Relaxed structures: LiSr2AgO4

One point defect at a time was put into LiSr2AgO4: Li vacancy; Ag-on-Li antisite; Ag vacancy. The perfect cell has 32 atoms. Its lattice was held, and the atoms relaxed.

A neutral Li vacancy in LiSr2AgO4 (P4/mmm), 32-atom cell, spin-polarized, relaxed in r2SCAN:
{"group": "I4/mmm", "cell": {"a": 8.077, "c": 13.58}, "sites": [["Ag", "4c", 0, 0.5, 0], ["Ag", "4d", 0, 0.5, 0.25], ["Li", "2b", 0, 0, 0.5], ["Li", "4e", 0, 0, 0.2511], ["O", "8i", 0, 0.2571, 0], ["O", "8j", 0, 0.2513, 0.5], ["O", "16n", 0, 0.2519, 0.2507], ["Sr", "16m", 0.2456, 0.2456, 0.1239]]}

A neutral Li vacancy in LiSr2AgO4 (P4/mmm), 32-atom cell, spin-polarized, relaxed in PBEsol:
{"group": "I4/mmm", "cell": {"a": 8.027, "c": 13.493}, "sites": [["Ag", "4c", 0, 0.5, 0], ["Ag", "4d", 0, 0.5, 0.25], ["Li", "2b", 0, 0, 0.5], ["Li", "4e", 0, 0, 0.2523], ["O", "8i", 0, 0.2562, 0], ["O", "8j", 0, 0.251, 0.5], ["O", "16n", 0, 0.2516, 0.2508], ["Sr", "16m", 0.2447, 0.2447, 0.1233]]}

A neutral Ag-on-Li antisite in LiSr2AgO4 (P4/mmm), 32-atom cell, spin-polarized, relaxed in r2SCAN:
{"group": "I4/mmm", "cell": {"a": 8.077, "c": 13.58}, "sites": [["Ag", "2a", 0, 0, 0], ["Ag", "4c", 0, 0.5, 0], ["Ag", "4d", 0, 0.5, 0.25], ["Li", "2b", 0, 0, 0.5], ["Li", "4e", 0, 0, 0.244], ["O", "8i", 0, 0.2533, 0], ["O", "8j", 0, 0.2484, 0.5], ["O", "16n", 0, 0.2515, 0.2491], ["Sr", "16m", 0.2458, 0.2458, 0.3743]]}

A neutral Ag-on-Li antisite in LiSr2AgO4 (P4/mmm), 32-atom cell, spin-polarized, relaxed in PBEsol:
{"group": "I4/mmm", "cell": {"a": 8.027, "c": 13.493}, "sites": [["Ag", "2a", 0, 0, 0], ["Ag", "4c", 0, 0.5, 0], ["Ag", "4d", 0, 0.5, 0.25], ["Li", "2b", 0, 0, 0.5], ["Li", "4e", 0, 0, 0.2433], ["O", "8i", 0, 0.2527, 0], ["O", "8j", 0, 0.2483, 0.5], ["O", "16n", 0, 0.2512, 0.2492], ["Sr", "16m", 0.2457, 0.2457, 0.3742]]}

A neutral Ag vacancy in LiSr2AgO4 (P4/mmm), 32-atom cell, spin-polarized, relaxed in r2SCAN:
{"group": "I4/mmm", "cell": {"a": 8.077, "c": 13.58}, "sites": [["Ag", "2a", 0, 0, 0], ["Ag", "4e", 0, 0, 0.246], ["Li", "4c", 0, 0.5, 0], ["Li", "4d", 0, 0.5, 0.25], ["O", "8i", 0, 0.25, 0], ["O", "8j", 0, 0.256, 0.5], ["O", "16n", 0, 0.2485, 0.248], ["Sr", "16m", 0.2447, 0.2447, 0.375]]}

A neutral Ag vacancy in LiSr2AgO4 (P4/mmm), 32-atom cell, spin-polarized, relaxed in PBEsol:
{"group": "I4/mmm", "cell": {"a": 8.027, "c": 13.493}, "sites": [["Ag", "2a", 0, 0, 0], ["Ag", "4e", 0, 0, 0.243], ["Li", "4c", 0, 0.5, 0], ["Li", "4d", 0, 0.5, 0.25], ["O", "8i", 0, 0.2488, 0], ["O", "8j", 0, 0.2638, 0.5], ["O", "16n", 0, 0.2484, 0.2465], ["Sr", "16m", 0.2421, 0.2421, 0.3753]]}
